Relaxed surfaces of Y4SiTe3 (Cmmm)

Miller indices refer to the conventional cell with roughly a = 8.7 Å, b = 12.2 Å, c = 4.3 Å. A slab's termination, or an adsorbate's site, needn't be the most stable one. Unless it was free, the lattice is the bulk crystal's, which may come from another functional.

A (201) slab (3 Si, 9 Te and 12 Y atoms), relaxed in RPBE:
24
Lattice="8.7222 0 0 -0.009 8.7222 0 0 0 21.8306" pbc="T T F"
Te 5.435 1.074 7.58
Te 1.068 5.436 7.58
Te 1.061 1.062 7.71
Si 5.436 5.441 7.834
Y 7.444 3.418 7.974
Y 3.41 7.447 7.974
Y 7.438 7.446 7.978
Y 3.376 3.379 8.146
Y 5.306 5.312 10.822
Y 5.298 1.289 10.915
Si 3.291 3.294 10.915
Te 7.652 3.294 10.915
Y 1.284 5.299 10.915
Te 3.286 7.655 10.915
Te 7.647 7.655 10.915
Y 1.275 1.276 11.009
Y 3.206 3.209 13.685
Y 7.86 3.171 13.857
Y 3.163 7.863 13.857
Y 7.857 7.865 13.853
Si 1.146 1.147 13.996
Te 5.521 5.527 14.12
Te 5.513 1.152 14.25
Te 1.146 5.514 14.25

A (201) slab with H added as an adsorbate (1 H, 3 Si, 9 Te and 12 Y atoms), relaxed in RPBE with the first 15 atoms held:
25
Lattice="8.7222 0 0 -0.009 8.7222 0 0 0 21.8306" pbc="T T F"
Te 5.435 1.074 6.33
Te 1.068 5.436 6.33
Te 1.061 1.062 6.46
Si 5.436 5.441 6.584
Y 7.444 3.418 6.724
Y 3.41 7.447 6.724
Y 7.438 7.446 6.728
Y 3.376 3.379 6.896
Y 5.306 5.312 9.572
Y 5.298 1.289 9.665
Si 3.291 3.294 9.665
Te 7.652 3.294 9.665
Y 1.284 5.299 9.665
Te 3.286 7.655 9.665
Te 7.647 7.655 9.665
Y 1.26 1.27 9.734
Y 3.236 3.256 12.427
Y 7.877 3.081 12.612
Y 3.192 7.766 12.594
Y 7.886 7.927 12.625
Si 1.315 1.128 12.665
Te 5.589 5.513 12.869
Te 5.466 1.134 12.98
Te 1.11 5.491 12.993
H 8.565 1.158 13.536

A (201) slab with H added as an adsorbate (1 H, 3 Si, 9 Te and 12 Y atoms), relaxed in RPBE with the first 15 atoms held:
25
Lattice="8.7222 0 0 -0.009 8.7222 0 0 0 21.8306" pbc="T T F"
Te 5.435 1.074 6.33
Te 1.068 5.436 6.33
Te 1.061 1.062 6.46
Si 5.436 5.441 6.584
Y 7.444 3.418 6.724
Y 3.41 7.447 6.724
Y 7.438 7.446 6.728
Y 3.376 3.379 6.896
Y 5.306 5.312 9.572
Y 5.298 1.289 9.665
Si 3.291 3.294 9.665
Te 7.652 3.294 9.665
Y 1.284 5.299 9.665
Te 3.286 7.655 9.665
Te 7.647 7.655 9.665
Y 1.253 1.266 9.748
Y 3.223 3.194 12.446
Y 3.167 7.833 12.611
Y 7.862 7.831 12.612
Si 1.166 1.105 12.698
Te 5.48 5.546 12.797
Te 5.489 1.106 12.948
Y 7.824 3.179 12.93
Te 1.169 5.515 12.947
H 7.692 3.332 14.902

A (201) slab with H added as an adsorbate (1 H, 3 Si, 9 Te and 12 Y atoms), relaxed in RPBE with the first 15 atoms held:
25
Lattice="8.7222 0 0 -0.009 8.7222 0 0 0 21.8306" pbc="T T F"
Te 5.435 1.074 6.33
Te 1.068 5.436 6.33
Te 1.061 1.062 6.46
Si 5.436 5.441 6.584
Y 7.444 3.418 6.724
Y 3.41 7.447 6.724
Y 7.438 7.446 6.728
Y 3.376 3.379 6.896
Y 5.306 5.312 9.572
Y 5.298 1.289 9.665
Si 3.291 3.294 9.665
Te 7.652 3.294 9.665
Y 1.284 5.299 9.665
Te 3.286 7.655 9.665
Te 7.647 7.655 9.665
Y 1.285 1.286 9.787
Y 3.205 3.208 12.429
Y 7.727 3.173 12.588
Y 3.165 7.73 12.588
Y 7.816 7.824 12.614
Si 1.109 1.11 12.76
Te 5.499 5.505 12.91
Te 5.462 1.095 13.009
Te 1.09 5.463 13.009
H 1.947 1.949 13.843

A (201) slab with H added as an adsorbate (1 H, 3 Si, 9 Te and 12 Y atoms), relaxed in RPBE with the first 15 atoms held:
25
Lattice="8.7222 0 0 -0.009 8.7222 0 0 0 21.8306" pbc="T T F"
Te 5.435 1.074 6.33
Te 1.068 5.436 6.33
Te 1.061 1.062 6.46
Si 5.436 5.441 6.584
Y 7.444 3.418 6.724
Y 3.41 7.447 6.724
Y 7.438 7.446 6.728
Y 3.376 3.379 6.896
Y 5.306 5.312 9.572
Y 5.298 1.289 9.665
Si 3.291 3.294 9.665
Te 7.652 3.294 9.665
Y 1.284 5.299 9.665
Te 3.286 7.655 9.665
Te 7.647 7.655 9.665
Y 1.265 1.283 9.78
H 5.443 0.085 11.51
Y 3.152 3.351 12.502
Y 3.491 8.278 12.603
Y 7.41 8.272 12.581
Si 1.09 1.288 12.714
Y 7.844 3.349 12.679
Te 5.479 5.696 12.818
Te 1.119 5.782 12.846
Te 5.471 1.616 14.039

A (201) slab with N added as an adsorbate (1 N, 3 Si, 9 Te and 12 Y atoms), relaxed in RPBE with the first 15 atoms held:
25
Lattice="8.7222 0 0 -0.009 8.7222 0 0 0 21.8306" pbc="T T F"
Te 5.435 1.074 6.33
Te 1.068 5.436 6.33
Te 1.061 1.062 6.46
Si 5.436 5.441 6.584
Y 7.444 3.418 6.724
Y 3.41 7.447 6.724
Y 7.438 7.446 6.728
Y 3.376 3.379 6.896
Y 5.306 5.312 9.572
Y 5.298 1.289 9.665
Si 3.291 3.294 9.665
Te 7.652 3.294 9.665
Y 1.284 5.299 9.665
Te 3.286 7.655 9.665
Te 7.647 7.655 9.665
Y 1.265 1.26 9.709
Y 3.278 3.297 12.426
Y 3.255 7.672 12.595
Si 1.404 1.108 12.739
Y 7.931 2.943 12.761
Y 7.925 7.998 12.75
Te 5.376 1.117 12.862
Te 5.573 5.486 12.875
Te 1.104 5.472 12.995
N 8.564 1.109 13.655
